Relaxed structures from a DFT study of the reaction SiH2Cl* → SiHCl* + H* (decomposition of an adsorbed fragment; the group's H moves to a surface Si atom that is three or more bonds from its site, and its Si atom bonds to a surface Si atom that is two bonds from its site) at the two atoms of one dimer (Si-SiH2Cl and Si-Cl) on otherwise clean Si(001)-2×1, with one P atom in the nearest like top site that isn't bonded to the site

They can include metastable forms and reference structures, such as a clean host or a free molecule. Learned potentials proposed many of the starting structures, and made any amorphous part.

A slab (Cl2H34PSi112, net moment 1 μB), relaxed in r2SCAN+rVV10 with the first 64 atoms held:
149
Lattice="15.3748 0 0 0 15.3748 0 0 0 25" pbc="T T F"
H 1.922 0.789 6
H 5.766 0.789 6
H 9.609 0.789 6
H 13.453 0.789 6
H 1.922 3.055 6
H 5.766 3.055 6
H 9.609 3.055 6
H 13.453 3.055 6
H 1.922 4.633 6
H 5.766 4.633 6
H 9.609 4.633 6
H 13.453 4.633 6
H 1.922 6.899 6
H 5.766 6.899 6
H 9.609 6.899 6
H 13.453 6.899 6
H 1.922 8.476 6
H 5.766 8.476 6
H 9.609 8.476 6
H 13.453 8.476 6
H 1.922 10.742 6
H 5.766 10.742 6
H 9.609 10.742 6
H 13.453 10.742 6
H 1.922 12.32 6
H 5.766 12.32 6
H 9.609 12.32 6
H 13.453 12.32 6
H 1.922 14.586 6
H 5.766 14.586 6
H 9.609 14.586 6
H 13.453 14.586 6
Si 1.922 1.922 6.968
Si 5.766 1.922 6.968
Si 9.609 1.922 6.968
Si 13.453 1.922 6.968
Si 1.922 5.766 6.968
Si 5.766 5.766 6.968
Si 9.609 5.766 6.968
Si 13.453 5.766 6.968
Si 1.922 9.609 6.968
Si 5.766 9.609 6.968
Si 9.609 9.609 6.968
Si 13.453 9.609 6.968
Si 1.922 13.453 6.968
Si 5.766 13.453 6.968
Si 9.609 13.453 6.968
Si 13.453 13.453 6.968
Si 0 1.922 8.327
Si 3.844 1.922 8.327
Si 7.687 1.922 8.327
Si 11.531 1.922 8.327
Si 0 5.766 8.327
Si 3.844 5.766 8.327
Si 7.687 5.766 8.327
Si 11.531 5.766 8.327
Si 0 9.609 8.327
Si 3.844 9.609 8.327
Si 7.687 9.609 8.327
Si 11.531 9.609 8.327
Si 0 13.453 8.327
Si 3.844 13.453 8.327
Si 7.687 13.453 8.327
Si 11.531 13.453 8.327
Si 3.879 0 9.704
Si 15.309 0.001 9.684
Si 3.895 3.847 9.68
Si 7.655 3.848 9.681
Si 15.347 3.844 9.689
Si 11.566 3.852 9.694
Si 3.867 7.677 9.682
Si 7.637 7.683 9.678
Si 11.58 7.675 9.661
Si 15.331 7.683 9.674
Si 3.893 11.538 9.669
Si 7.665 11.535 9.676
Si 11.594 11.543 9.674
Si 15.358 11.535 9.682
Si 7.645 15.37 9.706
Si 11.528 15.366 9.707
Si 1.894 0.005 10.938
Si 1.944 3.846 10.944
Si 1.902 7.688 10.943
Si 9.62 7.66 10.895
Si 1.949 11.535 10.94
Si 9.636 11.567 10.921
Si 9.6 3.868 10.961
Si 9.577 15.338 11.021
Si 13.419 0.004 11.145
Si 13.462 3.845 11.143
Si 5.777 3.852 11.137
Si 5.746 7.661 11.134
Si 13.449 7.674 11.119
Si 5.773 11.544 11.112
Si 13.48 11.54 11.132
Si 5.768 15.373 11.184
Si 9.696 9.604 12.119
Si 1.916 1.924 12.27
Si 9.596 1.935 12.261
Si 1.917 5.768 12.273
Si 9.577 5.802 12.288
Si 1.94 9.613 12.266
Si 1.911 13.459 12.263
Si 9.564 13.401 12.376
Si 13.448 5.766 12.55
Si 5.738 9.61 12.472
Si 13.5 9.601 12.504
Si 13.441 1.93 12.558
Si 5.763 1.954 12.569
Si 5.771 5.752 12.583
Si 5.761 13.425 12.585
Si 13.451 13.454 12.554
Si 7.854 9.573 13.488
Si 11.458 9.604 13.678
Si 0.099 1.819 13.805
Si 3.727 2.041 13.813
Si 7.823 2.041 13.781
Si 11.385 1.959 13.78
Si 3.731 5.655 13.812
Si 11.39 5.769 13.768
Si 0.1 5.88 13.81
Si 0.122 9.497 13.791
Si 3.755 9.72 13.801
Si 3.718 13.344 13.802
Si 11.431 13.408 13.83
Si 0.101 13.57 13.802
Si 7.813 5.744 13.857
Si 7.749 13.35 13.928
Si 2.848 0.005 14.537
Si 0.98 3.849 14.543
Si 2.864 7.694 14.537
Si 0.98 11.535 14.521
Si 8.42 0.03 14.879
Si 10.712 0 14.851
Si 10.801 7.73 14.913
Si 10.798 11.445 14.94
Si 10.649 3.871 14.967
Si 8.404 7.824 14.969
Si 8.408 11.278 15.015
P 8.314 3.869 15.108
Si 0.625 0.005 15.263
Si 3.2 3.848 15.276
Si 0.638 7.695 15.266
Si 3.194 11.53 15.252
H 11.119 3.874 16.379
Si 7.836 9.519 16.585
Cl 11.573 7.781 16.848
Cl 5.785 9.474 16.899
H 8.453 9.508 17.939

A slab (Cl2H34PSi112, net moment 1 μB), relaxed in r2SCAN+rVV10 with the first 64 atoms held:
149
Lattice="15.3748 0 0 0 15.3748 0 0 0 25" pbc="T T F"
H 1.922 0.789 6
H 5.766 0.789 6
H 9.609 0.789 6
H 13.453 0.789 6
H 1.922 3.055 6
H 5.766 3.055 6
H 9.609 3.055 6
H 13.453 3.055 6
H 1.922 4.633 6
H 5.766 4.633 6
H 9.609 4.633 6
H 13.453 4.633 6
H 1.922 6.899 6
H 5.766 6.899 6
H 9.609 6.899 6
H 13.453 6.899 6
H 1.922 8.476 6
H 5.766 8.476 6
H 9.609 8.476 6
H 13.453 8.476 6
H 1.922 10.742 6
H 5.766 10.742 6
H 9.609 10.742 6
H 13.453 10.742 6
H 1.922 12.32 6
H 5.766 12.32 6
H 9.609 12.32 6
H 13.453 12.32 6
H 1.922 14.586 6
H 5.766 14.586 6
H 9.609 14.586 6
H 13.453 14.586 6
Si 1.922 1.922 6.968
Si 5.766 1.922 6.968
Si 9.609 1.922 6.968
Si 13.453 1.922 6.968
Si 1.922 5.766 6.968
Si 5.766 5.766 6.968
Si 9.609 5.766 6.968
Si 13.453 5.766 6.968
Si 1.922 9.609 6.968
Si 5.766 9.609 6.968
Si 9.609 9.609 6.968
Si 13.453 9.609 6.968
Si 1.922 13.453 6.968
Si 5.766 13.453 6.968
Si 9.609 13.453 6.968
Si 13.453 13.453 6.968
Si 0 1.922 8.327
Si 3.844 1.922 8.327
Si 7.687 1.922 8.327
Si 11.531 1.922 8.327
Si 0 5.766 8.327
Si 3.844 5.766 8.327
Si 7.687 5.766 8.327
Si 11.531 5.766 8.327
Si 0 9.609 8.327
Si 3.844 9.609 8.327
Si 7.687 9.609 8.327
Si 11.531 9.609 8.327
Si 0 13.453 8.327
Si 3.844 13.453 8.327
Si 7.687 13.453 8.327
Si 11.531 13.453 8.327
Si 15.332 0.002 9.693
Si 3.869 3.848 9.688
Si 7.653 3.847 9.683
Si 15.333 3.846 9.688
Si 11.556 3.851 9.691
Si 3.876 7.68 9.673
Si 7.646 7.686 9.672
Si 11.588 7.675 9.665
Si 15.342 7.682 9.675
Si 3.879 11.536 9.674
Si 7.655 11.534 9.677
Si 11.58 11.542 9.667
Si 15.356 11.533 9.682
Si 3.887 15.373 9.699
Si 7.654 15.369 9.703
Si 11.543 15.368 9.712
Si 1.922 7.69 10.937
Si 9.625 7.664 10.895
Si 9.627 11.565 10.92
Si 1.92 0.004 10.955
Si 1.911 3.852 10.964
Si 9.598 3.867 10.968
Si 1.935 11.529 10.958
Si 9.587 15.344 11.018
Si 13.443 3.846 11.139
Si 5.763 3.85 11.126
Si 5.757 7.67 11.117
Si 13.463 7.668 11.125
Si 5.761 11.543 11.113
Si 13.466 11.538 11.111
Si 13.441 0.01 11.157
Si 5.777 15.364 11.173
Si 9.699 9.605 12.127
Si 1.89 1.924 12.283
Si 9.602 1.936 12.274
Si 1.886 5.786 12.274
Si 9.575 5.805 12.287
Si 1.974 9.599 12.269
Si 1.944 13.455 12.277
Si 9.565 13.405 12.363
Si 5.783 1.949 12.549
Si 5.731 9.607 12.471
Si 13.48 9.609 12.488
Si 13.434 13.439 12.541
Si 13.451 1.942 12.57
Si 5.782 5.756 12.552
Si 13.45 5.758 12.557
Si 5.755 13.425 12.585
Si 7.846 9.576 13.48
Si 11.453 9.607 13.691
Si 3.751 1.898 13.783
Si 0.109 2.012 13.817
Si 7.822 2.037 13.784
Si 11.399 1.952 13.794
Si 0.105 5.709 13.814
Si 3.74 5.812 13.761
Si 7.804 5.759 13.844
Si 11.39 5.784 13.768
Si 0.109 9.559 13.753
Si 3.749 9.656 13.803
Si 3.719 13.354 13.814
Si 11.422 13.409 13.823
Si 0.089 13.473 13.776
Si 7.748 13.357 13.907
Si 1.079 11.514 14.546
Si 2.763 3.855 14.553
Si 0.762 0.031 14.886
Si 8.434 0.027 14.87
Si 10.627 3.877 14.908
Si 0.746 7.662 14.949
Si 10.791 7.735 14.931
Si 10.793 11.453 14.946
Si 3.075 15.337 14.887
Si 10.734 15.373 14.875
Si 3.14 7.716 14.999
Si 8.393 7.825 14.97
Si 8.409 11.302 14.996
P 8.308 3.878 15.096
Si 0.557 3.859 15.239
Si 3.288 11.503 15.235
H 6.119 9.57 16.244
H 3.671 7.671 16.391
Si 7.601 9.558 16.429
Cl 11.573 7.787 16.858
Cl 7.97 9.537 18.458

A slab (Cl2H34PSi112, net moment 1 μB), relaxed in r2SCAN+rVV10 with the first 64 atoms held:
149
Lattice="15.3748 0 0 0 15.3748 0 0 0 25" pbc="T T F"
H 1.922 0.789 6
H 5.766 0.789 6
H 9.609 0.789 6
H 13.453 0.789 6
H 1.922 3.055 6
H 5.766 3.055 6
H 9.609 3.055 6
H 13.453 3.055 6
H 1.922 4.633 6
H 5.766 4.633 6
H 9.609 4.633 6
H 13.453 4.633 6
H 1.922 6.899 6
H 5.766 6.899 6
H 9.609 6.899 6
H 13.453 6.899 6
H 1.922 8.476 6
H 5.766 8.476 6
H 9.609 8.476 6
H 13.453 8.476 6
H 1.922 10.742 6
H 5.766 10.742 6
H 9.609 10.742 6
H 13.453 10.742 6
H 1.922 12.32 6
H 5.766 12.32 6
H 9.609 12.32 6
H 13.453 12.32 6
H 1.922 14.586 6
H 5.766 14.586 6
H 9.609 14.586 6
H 13.453 14.586 6
Si 1.922 1.922 6.968
Si 5.766 1.922 6.968
Si 9.609 1.922 6.968
Si 13.453 1.922 6.968
Si 1.922 5.766 6.968
Si 5.766 5.766 6.968
Si 9.609 5.766 6.968
Si 13.453 5.766 6.968
Si 1.922 9.609 6.968
Si 5.766 9.609 6.968
Si 9.609 9.609 6.968
Si 13.453 9.609 6.968
Si 1.922 13.453 6.968
Si 5.766 13.453 6.968
Si 9.609 13.453 6.968
Si 13.453 13.453 6.968
Si 0 1.922 8.327
Si 3.844 1.922 8.327
Si 7.687 1.922 8.327
Si 11.531 1.922 8.327
Si 0 5.766 8.327
Si 3.844 5.766 8.327
Si 7.687 5.766 8.327
Si 11.531 5.766 8.327
Si 0 9.609 8.327
Si 3.844 9.609 8.327
Si 7.687 9.609 8.327
Si 11.531 9.609 8.327
Si 0 13.453 8.327
Si 3.844 13.453 8.327
Si 7.687 13.453 8.327
Si 11.531 13.453 8.327
Si 3.876 0 9.701
Si 15.309 0.001 9.683
Si 3.898 3.846 9.683
Si 7.656 3.847 9.683
Si 15.349 3.844 9.69
Si 11.57 3.852 9.693
Si 3.866 7.677 9.681
Si 7.638 7.684 9.68
Si 11.58 7.675 9.662
Si 15.329 7.683 9.675
Si 3.897 11.539 9.671
Si 7.668 11.535 9.678
Si 11.601 11.542 9.671
Si 15.362 11.535 9.683
Si 7.635 15.37 9.702
Si 11.525 15.366 9.706
Si 1.892 0.005 10.938
Si 1.945 3.846 10.946
Si 1.902 7.687 10.941
Si 9.621 7.661 10.9
Si 1.952 11.536 10.942
Si 9.645 11.565 10.916
Si 9.606 3.873 10.959
Si 9.567 15.344 11.012
Si 13.416 0.003 11.141
Si 5.781 3.846 11.143
Si 13.463 3.847 11.144
Si 5.745 7.66 11.132
Si 13.447 7.673 11.123
Si 5.777 11.55 11.117
Si 13.483 11.537 11.132
Si 5.76 15.373 11.183
Si 9.696 9.607 12.124
Si 1.916 1.923 12.271
Si 9.572 1.941 12.256
Si 1.916 5.769 12.274
Si 9.574 5.803 12.292
Si 1.94 9.612 12.265
Si 1.913 13.46 12.266
Si 9.543 13.402 12.363
Si 5.737 9.609 12.467
Si 13.5 9.601 12.509
Si 13.453 13.455 12.55
Si 5.773 1.946 12.577
Si 13.442 1.926 12.553
Si 5.771 5.751 12.58
Si 13.445 5.764 12.556
Si 5.771 13.433 12.591
Si 7.849 9.577 13.487
Si 11.457 9.6 13.686
Si 0.098 1.818 13.807
Si 3.731 2.037 13.812
Si 7.83 1.974 13.805
Si 11.383 1.97 13.771
Si 3.731 5.654 13.81
Si 11.384 5.763 13.776
Si 0.101 5.883 13.812
Si 0.124 9.495 13.792
Si 3.756 9.719 13.798
Si 3.723 13.349 13.803
Si 11.429 13.386 13.822
Si 0.101 13.571 13.804
Si 7.808 5.737 13.857
Si 7.762 13.418 13.94
Si 2.853 0.005 14.547
Si 0.979 3.849 14.541
Si 2.868 7.693 14.537
Si 0.982 11.535 14.519
Si 10.463 15.362 14.57
Si 10.792 7.726 14.919
Si 10.754 11.439 14.932
Si 10.618 3.866 14.97
Si 8.395 7.825 14.969
Si 8.365 11.302 15.006
P 8.292 3.851 15.098
Si 8.259 0.041 15.155
Si 3.195 11.531 15.246
Si 0.624 0.005 15.267
Si 3.198 3.846 15.271
Si 0.642 7.696 15.271
H 11.106 3.85 16.376
Si 7.822 9.53 16.576
Cl 11.56 7.78 16.856
Cl 5.772 9.464 16.897
H 8.443 9.524 17.928

A slab (Cl2H34PSi112, net moment 1 μB), relaxed in r2SCAN+rVV10 with the first 64 atoms held:
149
Lattice="15.3748 0 0 0 15.3748 0 0 0 25" pbc="T T F"
H 1.922 0.789 6
H 5.766 0.789 6
H 9.609 0.789 6
H 13.453 0.789 6
H 1.922 3.055 6
H 5.766 3.055 6
H 9.609 3.055 6
H 13.453 3.055 6
H 1.922 4.633 6
H 5.766 4.633 6
H 9.609 4.633 6
H 13.453 4.633 6
H 1.922 6.899 6
H 5.766 6.899 6
H 9.609 6.899 6
H 13.453 6.899 6
H 1.922 8.476 6
H 5.766 8.476 6
H 9.609 8.476 6
H 13.453 8.476 6
H 1.922 10.742 6
H 5.766 10.742 6
H 9.609 10.742 6
H 13.453 10.742 6
H 1.922 12.32 6
H 5.766 12.32 6
H 9.609 12.32 6
H 13.453 12.32 6
H 1.922 14.586 6
H 5.766 14.586 6
H 9.609 14.586 6
H 13.453 14.586 6
Si 1.922 1.922 6.968
Si 5.766 1.922 6.968
Si 9.609 1.922 6.968
Si 13.453 1.922 6.968
Si 1.922 5.766 6.968
Si 5.766 5.766 6.968
Si 9.609 5.766 6.968
Si 13.453 5.766 6.968
Si 1.922 9.609 6.968
Si 5.766 9.609 6.968
Si 9.609 9.609 6.968
Si 13.453 9.609 6.968
Si 1.922 13.453 6.968
Si 5.766 13.453 6.968
Si 9.609 13.453 6.968
Si 13.453 13.453 6.968
Si 0 1.922 8.327
Si 3.844 1.922 8.327
Si 7.687 1.922 8.327
Si 11.531 1.922 8.327
Si 0 5.766 8.327
Si 3.844 5.766 8.327
Si 7.687 5.766 8.327
Si 11.531 5.766 8.327
Si 0 9.609 8.327
Si 3.844 9.609 8.327
Si 7.687 9.609 8.327
Si 11.531 9.609 8.327
Si 0 13.453 8.327
Si 3.844 13.453 8.327
Si 7.687 13.453 8.327
Si 11.531 13.453 8.327
Si 3.876 -0.001 9.699
Si 15.313 0 9.683
Si 3.893 3.846 9.687
Si 7.657 3.847 9.685
Si 15.351 3.844 9.692
Si 11.563 3.85 9.692
Si 3.87 7.678 9.677
Si 7.637 7.684 9.676
Si 11.576 7.677 9.662
Si 15.335 7.684 9.673
Si 3.891 11.538 9.674
Si 7.666 11.535 9.678
Si 11.594 11.543 9.67
Si 15.364 11.535 9.685
Si 7.636 15.371 9.699
Si 11.528 15.366 9.707
Si 1.894 0.002 10.939
Si 1.909 7.686 10.939
Si 9.618 7.666 10.9
Si 9.642 11.565 10.921
Si 1.939 3.848 10.96
Si 9.605 3.873 10.968
Si 1.949 11.529 10.957
Si 9.569 15.347 11.008
Si 13.423 0.001 11.143
Si 5.78 3.845 11.144
Si 13.458 3.839 11.137
Si 5.747 7.66 11.128
Si 13.451 7.677 11.115
Si 13.479 11.545 11.124
Si 5.774 11.55 11.114
Si 5.76 -0.001 11.176
Si 9.7 9.608 12.133
Si 1.919 1.917 12.277
Si 9.574 1.938 12.265
Si 1.95 5.778 12.276
Si 9.571 5.808 12.292
Si 1.978 9.598 12.27
Si 1.918 13.461 12.273
Si 9.547 13.41 12.357
Si 13.427 5.762 12.536
Si 5.733 9.611 12.462
Si 13.482 9.608 12.495
Si 5.777 1.941 12.574
Si 13.453 1.924 12.556
Si 5.763 5.75 12.576
Si 5.774 13.438 12.582
Si 13.462 13.454 12.555
Si 7.842 9.582 13.481
Si 11.454 9.606 13.699
Si 0.105 1.801 13.817
Si 3.738 2.024 13.812
Si 7.828 1.96 13.806
Si 11.399 1.962 13.778
Si 3.726 5.703 13.806
Si 0.087 5.803 13.77
Si 7.797 5.753 13.847
Si 11.385 5.784 13.778
Si 0.115 9.574 13.756
Si 3.758 9.665 13.798
Si 3.735 13.351 13.806
Si 11.434 13.391 13.817
Si 0.111 13.573 13.819
Si 7.762 13.434 13.925
Si 1.022 3.813 14.543
Si 1.041 11.562 14.536
Si 2.854 0 14.552
Si 10.47 15.362 14.58
Si 10.599 3.869 14.899
Si 10.785 7.737 14.941
Si 10.751 11.454 14.931
Si 0.823 7.689 14.95
Si 3.223 7.689 14.977
Si 8.385 7.828 14.972
Si 8.368 11.331 14.984
P 8.3 3.857 15.077
Si 8.261 0.04 15.169
Si 3.233 3.858 15.236
Si 3.255 11.512 15.228
Si 0.626 0.001 15.285
H 6.12 9.568 16.273
H 3.708 7.69 16.387
Si 7.606 9.571 16.431
Cl 11.569 7.785 16.867
Cl 8.016 9.559 18.452
